Relaxed surfaces of CuI (F-43m)

Miller indices refer to the conventional cell with roughly a = 6.0 Å. A slab's termination, or an adsorbate's site, needn't be the most stable one. Unless it was free, the lattice is the bulk crystal's, which may come from another functional.

A (100) slab (5 Cu and 5 I atoms), relaxed in r2SCAN+rVV10 with the first 4 atoms held:
10
Lattice="4.229 0 0 0 4.229 0 0 0 27.7367" pbc="T T F"
Cu 0 0 11.626
I 0 2.115 13.121
Cu 2.115 2.115 14.616
I 2.115 0 16.111
I 0 2.115 7.157
Cu 2.115 2.115 8.529
I 2.115 0 10.171
Cu 0 0 17.554
I 0 2.115 19.142
Cu 2.115 2.115 20.408

A (110) slab (7 Cu and 7 I atoms), relaxed in r2SCAN+rVV10:
14
Lattice="4.229 0 0 0 5.9807 0 0 0 26.9671" pbc="T T F"
I 2.115 1.489 6.962
Cu 0 0.529 7.95
Cu 2.115 2.79 9.166
I 0 4.363 9.273
Cu 0 5.907 11.339
I 2.115 1.428 11.372
Cu 2.115 2.936 13.484
I 0 4.432 13.484
I 2.115 1.428 15.595
Cu 0 5.907 15.628
I 0 4.363 17.694
Cu 2.115 2.79 17.801
Cu 0 0.529 19.017
I 2.115 1.489 20.005

A (211) slab (26 Cu and 26 I atoms), relaxed in r2SCAN+rVV10 with the first 24 atoms held:
52
Lattice="8.458 0 0 0 10.3589 0 0 0 30.1506" pbc="T T F"
I 0 4.316 12.023
I 4.229 4.316 12.023
Cu 0 6.906 12.023
Cu 4.229 6.906 12.023
I 2.115 0.863 13.244
I 6.344 0.863 13.244
Cu 2.115 3.453 13.244
Cu 6.344 3.453 13.244
Cu 0 0 14.465
Cu 4.229 0 14.465
I 0 7.769 14.465
I 4.229 7.769 14.465
I 2.115 4.316 15.686
I 6.344 4.316 15.686
Cu 2.115 6.906 15.686
Cu 6.344 6.906 15.686
I 0 0.863 16.906
I 4.229 0.863 16.906
Cu 0 3.453 16.906
Cu 4.229 3.453 16.906
Cu 2.115 0 18.127
Cu 6.344 0 18.127
I 2.115 7.769 18.127
I 6.344 7.769 18.127
I 8.422 7.875 6.848
I 6.241 4.37 8.19
I 2.205 4.457 8.223
Cu 7.142 6.658 8.759
Cu 1.197 6.75 8.811
Cu 8.026 8.98 9.093
I 4.3 0.893 9.44
Cu 8.447 4.437 9.446
I 0.095 1.07 9.506
Cu 4.212 3.478 9.577
Cu 2.198 0.21 10.73
Cu 6.451 0.152 10.668
I 2.139 7.904 10.871
I 6.324 7.859 10.89
I 4.253 4.406 19.323
I 8.435 4.405 19.324
Cu 4.238 7.16 19.512
Cu 8.449 7.158 19.512
Cu 2.115 3.106 19.691
I 6.344 0.924 20.547
I 2.115 0.764 20.634
Cu 4.336 9.711 20.605
Cu 8.353 9.712 20.604
Cu 6.344 3.823 20.766
I 0.055 7.625 21.997
I 4.175 7.625 21.998
Cu 6.344 6.274 22.082
I 6.345 4.064 23.242

A (331) slab (11 Cu and 11 I atoms), relaxed in r2SCAN+rVV10 with the first 8 atoms held:
22
Lattice="4.229 0 0 2.1145 9.2169 0 0 0 28.3438" pbc="T T F"
Cu 4.229 0.97 11.599
I 4.229 5.821 12.628
Cu 2.115 4.366 12.971
I 0 0 14
Cu 4.229 7.762 14.343
I 2.115 3.396 15.372
Cu 4.229 1.94 15.715
I 4.229 6.791 16.745
I 2.115 1.462 7.021
Cu 4.229 0.753 8.161
I 4.229 4.829 8.444
Cu 2.115 3.36 8.781
I 2.115 8.201 9.963
Cu 4.229 6.699 10.136
I 2.115 2.432 11.275
Cu 2.115 5.237 17.187
Cu 4.229 3.618 18.034
I 4.229 0.949 18.137
Cu 4.229 8.649 18.539
I 2.115 4.237 19.561
Cu 2.115 6.725 20.08
I 4.229 7.816 20.964
